Relaxed structures: Fm-3m Co(100) on Fm-3m NaCl(100)

5 cells of Co(100) on 2 of NaCl(100), with [031] along [001]; the film is strained by +0.2% and +0.2% in the plane and −0.3% along its normal. The learned potential PET-MAD placed the film on the substrate, for up to three pairs of terminations. DFT then relaxed up to 6 Å on each side of the interface, with the rest of the substrate held and the rest of the film rigid, and the same atoms of each slab alone.

The interface (Cl14Co35Na14), relaxed in r2SCAN+rVV10:
63
Lattice="3.9255 3.9255 0 -3.9255 3.9255 0 0 0 43.2" pbc="T T F"
Cl -1.96 1.96 6.757
Cl -1.96 5.886 6.757
Na -3.922 3.925 6.863
Na 0.003 3.925 6.863
Na -1.952 1.968 9.571
Cl -3.923 3.925 9.602
Cl 0.002 3.925 9.602
Na -1.952 5.893 9.571
Na 0 0 12.37
Cl -1.963 1.963 12.37
Cl 1.963 1.963 12.37
Na 0 3.926 12.37
Cl 0 0 15.145
Na -1.963 1.963 15.145
Na 1.963 1.963 15.145
Cl 0 3.926 15.145
Na 0 0 17.921
Cl -1.963 1.963 17.921
Cl 1.963 1.963 17.921
Na 0 3.926 17.921
Na -1.953 1.952 20.646
Na 1.97 1.97 20.649
Cl -3.908 3.923 20.631
Cl 0 3.925 20.655
Na -3.882 3.904 23.327
Cl -1.935 1.934 23.375
Cl 1.981 1.985 23.378
Na 0.006 3.944 23.386
Co 1.604 4.927 26.043
Co 0.793 2.541 26.085
Co -1.578 3.345 26.095
Co -0.792 5.724 26.058
Co 0.013 0.21 26.198
Co 0.014 4.139 27.748
Co -0.784 1.791 27.795
Co 2.348 3.348 27.786
Co -2.329 4.923 27.797
Co 0.793 6.467 27.786
Co 0.009 0.206 29.529
Co 0.788 2.566 29.533
Co -1.56 3.352 29.532
Co 1.577 4.914 29.534
Co -0.773 5.704 29.533
Co -0.777 1.778 31.27
Co 2.364 3.348 31.27
Co 0.008 4.133 31.27
Co -2.347 4.918 31.27
Co 0.793 6.489 31.27
Co 0.008 0.208 33.016
Co 0.793 2.563 33.016
Co -1.562 3.348 33.016
Co 1.579 4.918 33.016
Co -0.777 5.704 33.016
Co -0.777 1.778 34.762
Co 2.364 3.348 34.762
Co 0.008 4.133 34.762
Co -2.347 4.918 34.762
Co 0.793 6.489 34.762
Co 0.008 0.208 36.509
Co 0.793 2.563 36.509
Co -1.562 3.348 36.509
Co 1.579 4.918 36.509
Co -0.777 5.704 36.509

The strained slab of Fm-3m Co(100) alone (Co35), relaxed in r2SCAN+rVV10:
35
Lattice="3.9255 3.9255 0 -3.9255 3.9255 0 0 0 24" pbc="T T F"
Co 0.011 0.21 6.813
Co 0.796 2.566 6.813
Co -1.56 3.351 6.813
Co 1.581 4.921 6.813
Co -0.774 5.706 6.813
Co -0.775 1.781 8.506
Co 2.366 3.351 8.506
Co 0.011 4.136 8.506
Co -2.345 4.921 8.506
Co 0.796 6.491 8.506
Co 0.011 0.211 10.26
Co 0.796 2.566 10.26
Co -1.56 3.351 10.26
Co 1.581 4.921 10.26
Co -0.775 5.706 10.26
Co -0.775 1.781 12
Co 2.366 3.351 12
Co 0.011 4.136 12
Co -2.345 4.921 12
Co 0.796 6.491 12
Co 0.011 0.211 13.746
Co 0.796 2.566 13.746
Co -1.56 3.351 13.746
Co 1.581 4.921 13.746
Co -0.774 5.706 13.746
Co -0.775 1.781 15.493
Co 2.366 3.351 15.493
Co 0.011 4.136 15.493
Co -2.345 4.921 15.493
Co 0.796 6.491 15.493
Co 0.011 0.211 17.239
Co 0.796 2.566 17.239
Co -1.56 3.351 17.239
Co 1.581 4.921 17.239
Co -0.774 5.706 17.239
